Relaxed structures from a DFT study of the aqueous cleavage of the Ge-Cl bond of Ge(OH)3-Cl by HF with H3O⁺; 3 further explicit waters, its parts already together

They can include metastable forms and fragments. Learned potentials proposed many of the starting structures.

The reactants' complex (1 Cl, 1 F, 1 Ge, 13 H and 7 O atoms, charge +1, singlet), relaxed in B3LYP-D4 in a continuum of water:
23
pbc="F F F"
O -2.304 0.505 -1.254
Ge -0.824 1.341 -1.803
O -0.221 2.335 -0.499
O 0.439 0.169 -2.273
Cl -1.267 2.632 -3.465
F -0.527 -2.666 0.453
O -0.046 0.978 1.837
O -1.838 -0.739 1.064
O 2.411 -0.184 1.524
O 1.385 -1.557 -0.483
H -2.71 -0.064 -1.931
H -0.16 1.857 0.372
H 0.232 -0.335 -3.08
H -1.289 -1.619 0.808
H -0.156 1.471 2.665
H 3.117 0.438 1.279
H 0.862 0.585 1.855
H 1.822 -1.038 0.261
H -1.167 -0.088 1.46
H -2.123 -0.319 0.202
H 2.784 -0.734 2.232
H 0.538 -2.076 -0.071
H 1.042 -0.893 -1.152

The products' complex (1 Cl, 1 F, 1 Ge, 13 H and 7 O atoms, charge +1, singlet), relaxed in B3LYP-D4 in a continuum of water:
23
pbc="F F F"
O 1.786 -0.279 -1.16
Ge 1.523 -1.376 0.194
O -0.066 -2.148 0.172
O 1.787 -0.442 1.673
Cl -0.547 -1.495 -2.876
F 2.744 -2.635 0.174
O -1.924 -0.245 1.027
O 0.409 2.095 -0.685
O -0.068 1.415 1.773
O -1.737 0.785 -1.35
H 1.215 -0.563 -1.917
H -0.388 -2.189 -0.764
H 1.967 -0.984 2.462
H 0.689 0.761 1.901
H -1.957 0.388 -0.44
H -1.405 -1.072 0.89
H -2.741 -0.481 1.495
H 0.706 2.954 -1.025
H 1.092 1.423 -0.923
H 0.125 1.841 0.869
H -0.88 0.826 1.613
H -1.384 0.019 -1.918
H -0.946 1.402 -1.185

An intermediate (1 Cl, 1 F, 1 Ge, 13 H and 7 O atoms, charge +1, singlet), relaxed in B3LYP-D4 in a continuum of water:
23
pbc="F F F"
O 1.162 -0.882 1.068
Ge 0.737 -2.109 -0.185
O 1.476 -2.061 -1.805
O -0.561 -0.791 -0.936
Cl -0.941 -3.444 0.23
F 1.969 -3.29 0.481
O 0.199 2.942 0.432
O -0.392 0.98 1.912
O 0.582 1.424 -1.833
O -2.534 -0.001 0.733
H 1.811 -1.234 1.701
H 2.256 -2.64 -1.831
H -0.139 0.051 -1.289
H -1.321 -0.524 -0.351
H 0.407 2.501 -0.427
H -0.137 1.819 1.347
H 1.009 3.407 0.696
H 0.249 0.239 1.624
H -1.291 0.676 1.581
H 0.181 1.768 -2.649
H 1.512 1.255 -2.059
H -3.038 -0.699 1.185
H -3.195 0.613 0.374

An intermediate (1 Cl, 1 F, 1 Ge, 13 H and 7 O atoms, charge +1, singlet), relaxed in B3LYP-D4 in a continuum of water:
23
pbc="F F F"
O -0.102 -1.439 -1.382
Ge 1.349 -1.592 -0.3
O 2.839 -2.391 -0.877
O 1.296 -0.78 1.324
Cl 0.502 -3.589 0.624
F 1.976 -0.01 -1.009
O -2.479 0.778 1.084
O 0.567 2.226 -0.842
O 0.032 1.432 1.579
O -1.484 0.711 -1.364
H -0.686 -2.212 -1.298
H 2.837 -3.334 -0.646
H 1.035 -1.405 2.021
H 0.544 0.539 1.52
H -1.974 0.717 -0.483
H -3.176 1.426 1.285
H -2.788 -0.069 1.449
H 0.87 3.074 -1.203
H 1.258 1.547 -1.029
H 0.258 1.915 0.718
H -0.947 1.203 1.51
H -0.955 -0.174 -1.397
H -0.773 1.427 -1.282
